Relaxed point defects in Ge3Si13 (P1)

Each is one defect in a periodic cell, named by the atoms that it adds and removes. Nearby atoms may have rearranged, and its site needn't be the most stable one. Unless it was free, the lattice is the bulk crystal's, which may come from another functional.

Zn in place of one Ge atom (Ge11Si52Zn, atomic moments summing to 1 μB), relaxed in r2SCAN:
64
Lattice="3.3583 -1.1066 -9.6276 5.5954 -10.1928 0.0001 -7.8324 -10.1933 0.0003" pbc="T T T"
Ge -2.285 -15.28 -9.188
Ge 4.46 -15.273 -9.185
Ge -1.122 -13.128 -9.04
Ge 5.595 -13.112 -9.027
Si 1.113 -17.09 -8.571
Si 2.225 -6.896 -8.535
Si 2.201 -15.009 -8.449
Si 3.31 -4.81 -8.425
Si -1.119 -8.744 -7.979
Si 5.598 -8.743 -7.973
Si -1.106 -16.869 -7.824
Si 0.003 -6.676 -7.798
Si -4.482 -10.544 -7.346
Si 2.234 -10.549 -7.335
Si -3.347 -8.483 -7.227
Si 3.369 -8.472 -7.218
Si -1.121 -12.393 -6.746
Si 5.596 -12.391 -6.733
Si -0.004 -10.317 -6.611
Si 6.712 -10.319 -6.606
Ge 2.231 -14.239 -6.177
Ge 3.339 -4.046 -6.142
Si -3.346 -12.128 -6.013
Si 3.371 -12.125 -6.011
Si -1.109 -16.106 -5.586
Si 0.002 -5.908 -5.564
Si -0.033 -14 -5.411
Si 1.07 -3.805 -5.38
Si -3.354 -7.748 -4.985
Si 3.361 -7.739 -4.958
Si -3.313 -15.884 -4.843
Si -2.226 -5.686 -4.843
Si -1.113 -19.766 -4.364
Si -0.007 -9.565 -4.364
Si 0.016 -17.692 -4.236
Si 1.123 -7.488 -4.212
Si -3.361 -11.419 -3.763
Si 3.354 -11.392 -3.765
Si -2.245 -9.334 -3.625
Si 4.481 -9.326 -3.623
Si 0 -13.23 -3.175
Si 1.079 -3.06 -3.139
Si -5.601 -11.182 -3.028
Si 1.125 -11.153 -3.036
Zn -3.43 -15.05 -2.596
Ge -2.251 -4.881 -2.589
Si -2.202 -12.996 -2.444
Si 4.464 -12.961 -2.422
Si 0.036 -16.952 -1.997
Si 1.122 -6.741 -1.967
Si 1.085 -14.853 -1.856
Si 2.206 -4.67 -1.859
Si -2.281 -8.615 -1.378
Si 4.443 -8.587 -1.385
Ge -2.208 -16.703 -1.234
Ge -1.124 -6.537 -1.193
Si -5.584 -10.407 -0.8
Si 1.138 -10.403 -0.796
Si -4.481 -8.339 -0.618
Si 2.234 -8.322 -0.621
Si -2.234 -12.332 -0.184
Si -1.117 -2.115 -0.161
Ge -7.831 -10.191 0
Ge -1.119 -10.198 -0.009

Zn in place of one Ge atom (Ge11Si52Zn, charge +2, atomic moments summing to 1 μB), relaxed in r2SCAN:
64
Lattice="3.3583 -1.1066 -9.6276 5.5954 -10.1928 0.0001 -7.8324 -10.1933 0.0003" pbc="T T T"
Ge -4.464 -11.301 -9.623
Ge -2.247 -15.273 -9.172
Ge 4.462 -15.275 -9.185
Ge -1.12 -13.106 -9.04
Ge 5.596 -13.121 -9.034
Si 1.11 -17.089 -8.534
Si 2.205 -15.012 -8.452
Si 2.222 -6.9 -8.532
Si 3.308 -4.819 -8.458
Si 5.595 -8.75 -7.963
Si -1.124 -8.743 -7.976
Si -1.117 -16.877 -7.801
Si -0.003 -6.678 -7.8
Si 2.227 -10.556 -7.322
Si -4.49 -10.541 -7.345
Si -3.346 -8.489 -7.219
Si 3.372 -8.474 -7.228
Si -1.121 -12.389 -6.741
Si 5.597 -12.389 -6.746
Si -0.007 -10.314 -6.616
Si 6.712 -10.321 -6.606
Ge 2.23 -14.24 -6.177
Ge 3.342 -4.033 -6.166
Si -3.343 -12.118 -6.029
Si 3.376 -12.13 -6.018
Si -0.003 -5.908 -5.568
Si -1.105 -16.097 -5.55
Si -0.033 -13.995 -5.414
Si 1.068 -3.81 -5.411
Si -3.358 -7.744 -4.976
Si 3.351 -7.75 -4.939
Si 4.489 -5.681 -4.876
Si -2.228 -5.686 -4.849
Si -1.117 -19.764 -4.367
Si -0.005 -9.574 -4.364
Si 0.009 -17.696 -4.218
Si 1.117 -7.495 -4.225
Si -3.373 -11.393 -3.778
Si 3.361 -11.4 -3.769
Si -2.233 -9.319 -3.629
Si 4.487 -9.331 -3.62
Si -0.005 -13.241 -3.173
Si 1.109 -3.048 -3.179
Si -5.598 -11.165 -3.033
Si 1.134 -11.156 -3.037
Zn -3.38 -15.058 -2.569
Ge -2.255 -4.883 -2.595
Si -2.211 -12.937 -2.461
Si 4.482 -12.978 -2.428
Si 0.022 -16.946 -1.983
Si 1.135 -6.773 -1.973
Si 1.084 -14.855 -1.851
Si 2.166 -4.668 -1.847
Si -2.286 -8.613 -1.376
Si 4.441 -8.608 -1.372
Ge -2.231 -16.722 -1.197
Ge -1.118 -6.525 -1.197
Si -5.586 -10.401 -0.803
Si 1.137 -10.411 -0.797
Si -4.483 -8.336 -0.612
Si 2.241 -8.335 -0.611
Si -2.244 -12.337 -0.171
Si -1.11 -2.111 -0.173
Ge -1.114 -10.19 -0.02

Zn in place of one Ge atom (Ge11Si52Zn, charge -1, atomic moments summing to 0.5 μB), relaxed in r2SCAN:
64
Lattice="3.3583 -1.1066 -9.6276 5.5954 -10.1928 0.0001 -7.8324 -10.1933 0.0003" pbc="T T T"
Ge -2.244 -15.285 -9.174
Ge 4.483 -15.235 -9.126
Zn 5.625 -13.075 -9.056
Ge -1.102 -13.118 -9.041
Si 1.115 -17.1 -8.53
Si 2.237 -6.893 -8.538
Si 3.328 -4.807 -8.478
Si 2.208 -15.022 -8.449
Si -1.118 -8.761 -7.971
Si 5.588 -8.755 -7.983
Si -1.106 -16.885 -7.8
Si 0.001 -6.689 -7.806
Si -4.487 -10.562 -7.355
Si 2.234 -10.556 -7.349
Si -3.349 -8.495 -7.217
Si 3.36 -8.486 -7.218
Si -1.121 -12.394 -6.741
Si 5.56 -12.431 -6.745
Si 6.694 -10.35 -6.633
Si -0.001 -10.324 -6.615
Ge 2.219 -14.235 -6.176
Ge 3.34 -4.048 -6.2
Si -3.35 -12.129 -6.021
Si 3.367 -12.12 -5.999
Si -1.123 -16.099 -5.567
Si 0.003 -5.911 -5.568
Si -0.043 -13.997 -5.394
Si 1.077 -3.803 -5.41
Si -3.355 -7.747 -4.971
Si 3.356 -7.747 -4.975
Si 4.476 -5.679 -4.855
Si -2.231 -5.679 -4.846
Si -1.128 -19.766 -4.373
Si -0.003 -9.568 -4.375
Si 0.005 -17.68 -4.226
Si 1.122 -7.492 -4.223
Si -3.353 -11.395 -3.777
Si 3.34 -11.397 -3.751
Si -2.238 -9.321 -3.622
Si 4.468 -9.324 -3.621
Si -0.006 -13.221 -3.156
Si 1.111 -3.046 -3.176
Si -5.59 -11.162 -3.042
Si 1.108 -11.129 -3.008
Ge -3.369 -15.068 -2.598
Ge -2.246 -4.865 -2.588
Si -2.231 -12.965 -2.427
Si 4.501 -12.954 -2.421
Si 0.026 -16.932 -1.967
Si 1.15 -6.739 -1.985
Si 2.202 -4.646 -1.854
Si 1.091 -14.82 -1.821
Si -2.27 -8.605 -1.374
Si 4.442 -8.617 -1.367
Ge -2.235 -16.719 -1.196
Ge -1.109 -6.523 -1.198
Si -5.573 -10.397 -0.802
Si 1.155 -10.413 -0.767
Si -4.471 -8.325 -0.623
Si 2.219 -8.329 -0.636
Si -2.21 -12.31 -0.166
Si -1.146 -2.133 -0.16
Ge -1.102 -10.185 -0.019
Ge 0.005 -0.035 -0.017

Zn in place of one Ge atom (Ge11Si52Zn, charge +1, atomic moments summing to 0.5 μB), relaxed in r2SCAN:
64
Lattice="3.3583 -1.1066 -9.6276 5.5954 -10.1928 0.0001 -7.8324 -10.1933 0.0003" pbc="T T T"
Ge 2.249 -11.314 -9.618
Ge -2.248 -15.279 -9.184
Ge 4.437 -15.26 -9.122
Zn 5.663 -13.099 -9.052
Ge -1.106 -13.12 -9.042
Si 1.106 -17.113 -8.528
Si 2.239 -6.889 -8.545
Si 3.324 -4.804 -8.481
Si 2.186 -15.02 -8.437
Si -1.123 -8.756 -7.963
Si 5.582 -8.747 -7.977
Si -1.115 -16.875 -7.806
Si 0.017 -6.681 -7.798
Si -4.483 -10.57 -7.354
Si 2.223 -10.546 -7.339
Si -3.351 -8.493 -7.219
Si 3.357 -8.483 -7.22
Si -1.128 -12.395 -6.744
Si 5.532 -12.423 -6.72
Si 6.7 -10.346 -6.654
Si -0.003 -10.326 -6.601
Ge 2.205 -14.242 -6.157
Ge 3.345 -4.048 -6.203
Si -3.35 -12.132 -6.023
Si 3.344 -12.125 -6
Si -1.13 -16.103 -5.565
Si -0.001 -5.917 -5.558
Si -0.054 -14.002 -5.401
Si 1.083 -3.819 -5.43
Si -3.353 -7.757 -4.963
Si 3.357 -7.747 -4.979
Si 4.474 -5.683 -4.861
Si -2.232 -5.689 -4.849
Si -1.128 -19.783 -4.364
Si -0.004 -9.572 -4.358
Si 0.01 -17.682 -4.237
Si 1.131 -7.508 -4.221
Si -3.349 -11.406 -3.776
Si 3.349 -11.4 -3.748
Si -2.235 -9.335 -3.617
Si 4.472 -9.326 -3.634
Si -0.02 -13.237 -3.16
Si 1.123 -3.056 -3.185
Si -5.579 -11.171 -3.045
Si 1.121 -11.167 -3.012
Ge -3.362 -15.078 -2.602
Ge -2.236 -4.876 -2.586
Si -2.237 -12.972 -2.426
Si 4.518 -12.969 -2.448
Si 1.147 -6.76 -1.987
Si 0.033 -16.949 -1.95
Si 2.212 -4.668 -1.861
Si 1.106 -14.818 -1.836
Si -2.254 -8.613 -1.374
Si 4.458 -8.621 -1.375
Ge -2.227 -16.714 -1.2
Ge -1.1 -6.534 -1.196
Si -5.563 -10.406 -0.803
Si 1.127 -10.402 -0.785
Si -4.453 -8.337 -0.612
Si 2.251 -8.343 -0.62
Si -2.225 -12.321 -0.165
Si -1.122 -2.121 -0.194
Ge -7.808 -10.212 -0.026

Zn in place of one Ge atom (Ge23Si104Zn, charge -2), relaxed in r2SCAN:
128
Lattice="-4.4768 -9.0865 9.6278 10.0695 1.1071 9.6274 -2.2397 11.2997 9.6274" pbc="T T T"
Ge -0.005 -0.002 0.011
Si -0.009 0.755 2.295
Si 1.122 -0.823 3.633
Si 1.121 3.554 4.659
Si -1.115 3.799 5.408
Si 1.105 -0.104 5.878
Si 2.228 1.967 6.016
Si -2.244 -1.937 6.472
Si 5.588 0.135 6.602
Si -1.134 0.16 6.616
Si 2.261 -1.664 7.226
Si -2.204 -5.648 7.631
Si -1.081 4.55 7.646
Si -1.171 -3.559 7.817
Si -0.043 6.646 7.772
Si 2.197 2.674 8.264
Ge 3.356 4.759 8.434
Si 5.606 0.908 8.835
Si -1.078 0.861 8.855
Si -0.025 2.947 8.999
Si 6.719 2.97 9.006
Si 2.187 -1.015 9.469
Ge -3.332 1.109 9.607
Ge 3.353 1.063 9.624
Ge -1.102 -2.79 10.077
Ge -0.021 7.325 10.072
Zn 0.008 -0.673 10.24
Ge 6.708 -0.709 10.229
Si 2.214 -4.663 10.726
Si 3.345 5.504 10.716
Si -3.375 -2.629 10.793
Si 3.308 -2.581 10.782
Si -2.286 7.587 10.812
Si -1.114 -6.531 11.294
Si 0.006 3.637 11.276
Si 6.694 3.662 11.276
Si -0.029 -4.451 11.435
Si 1.116 5.712 11.454
Si -3.349 1.843 11.905
Si 3.329 1.85 11.905
Si -3.351 -6.269 12.044
Si -2.219 3.909 12.041
Si 4.466 3.909 12.043
Si -0.012 0.009 12.48
Si 6.704 0.023 12.52
Si 1.111 10.207 12.523
Si 7.818 2.098 12.644
Si 1.098 2.063 12.673
Ge -3.363 -1.821 13.056
Ge 3.32 -1.828 13.064
Ge -2.26 8.361 13.082
Ge 4.463 8.36 13.068
Si 4.472 0.282 13.242
Si -2.203 0.285 13.26
Si -0.001 -3.678 13.672
Si 6.713 -3.696 13.686
Si 1.115 6.493 13.686
Si 7.834 6.498 13.69
Si 2.199 8.59 13.848
Si 1.055 -1.56 13.857
Si 7.783 -1.589 13.865
Si 3.349 -5.528 14.284
Si -2.24 4.661 14.278
Si 4.467 4.66 14.282
Si -2.233 -3.465 14.4
Si 4.476 -3.463 14.396
Si -1.114 6.724 14.423
Si 5.601 6.72 14.408
Si -0.011 -7.352 14.891
Si 1.114 2.849 14.89
Si 7.82 2.834 14.88
Si 1.111 -5.273 15.024
Si -4.476 4.9 15.029
Si 2.238 4.916 15.047
Si -2.259 1.015 15.49
Si 4.468 1.011 15.485
Si -1.127 3.081 15.639
Si 5.585 3.083 15.638
Si -5.611 -0.824 16.081
Si 1.11 -0.842 16.094
Si 2.218 9.354 16.074
Si 2.232 1.245 16.229
Si -4.485 1.253 16.237
Ge -2.251 -2.669 16.658
Ge 4.468 -2.67 16.655
Ge -1.149 7.548 16.669
Ge 5.58 7.519 16.664
Si -1.117 -0.561 16.826
Si 5.6 -0.561 16.831
Si 6.714 9.628 16.827
Si 1.14 -4.542 17.268
Si 2.248 5.663 17.281
Si 2.204 -2.453 17.414
Si 3.315 7.749 17.415
Si 4.448 -6.387 17.878
Si -1.152 3.805 17.88
Si 5.549 3.794 17.886
Ge 5.614 -4.31 18.064
Ge -0.008 5.899 18.07
Ge 6.727 5.872 18.061
Si -4.471 2.01 18.468
Si 2.252 2.006 18.462
Si -3.359 4.077 18.648
Si 3.347 4.085 18.642
Si -1.11 0.094 19.081
Si 5.623 0.092 19.09
Si 6.715 10.286 19.086
Ge -0.001 2.213 19.261
Ge 2.222 -1.765 19.703
Ge 3.333 8.423 19.716
Ge 3.371 0.395 19.848
Ge -3.357 0.399 19.858
Si 6.717 6.604 20.348
Si 5.577 -3.574 20.35
Si -0.044 -1.503 20.431
Si 3.35 4.768 20.916
Si 3.356 -3.37 21.089
Si 4.495 6.827 21.082
Si -0.007 2.973 21.546
Si 1.117 5.044 21.666
Si 3.352 1.124 22.139
Si -2.248 3.188 22.281
Si 4.483 3.188 22.267
Si 1.126 1.39 22.874
Si 4.442 -0.486 23.473
Si 4.463 3.94 24.506
Si 1.107 2.122 25.116
Si 2.23 4.191 25.262
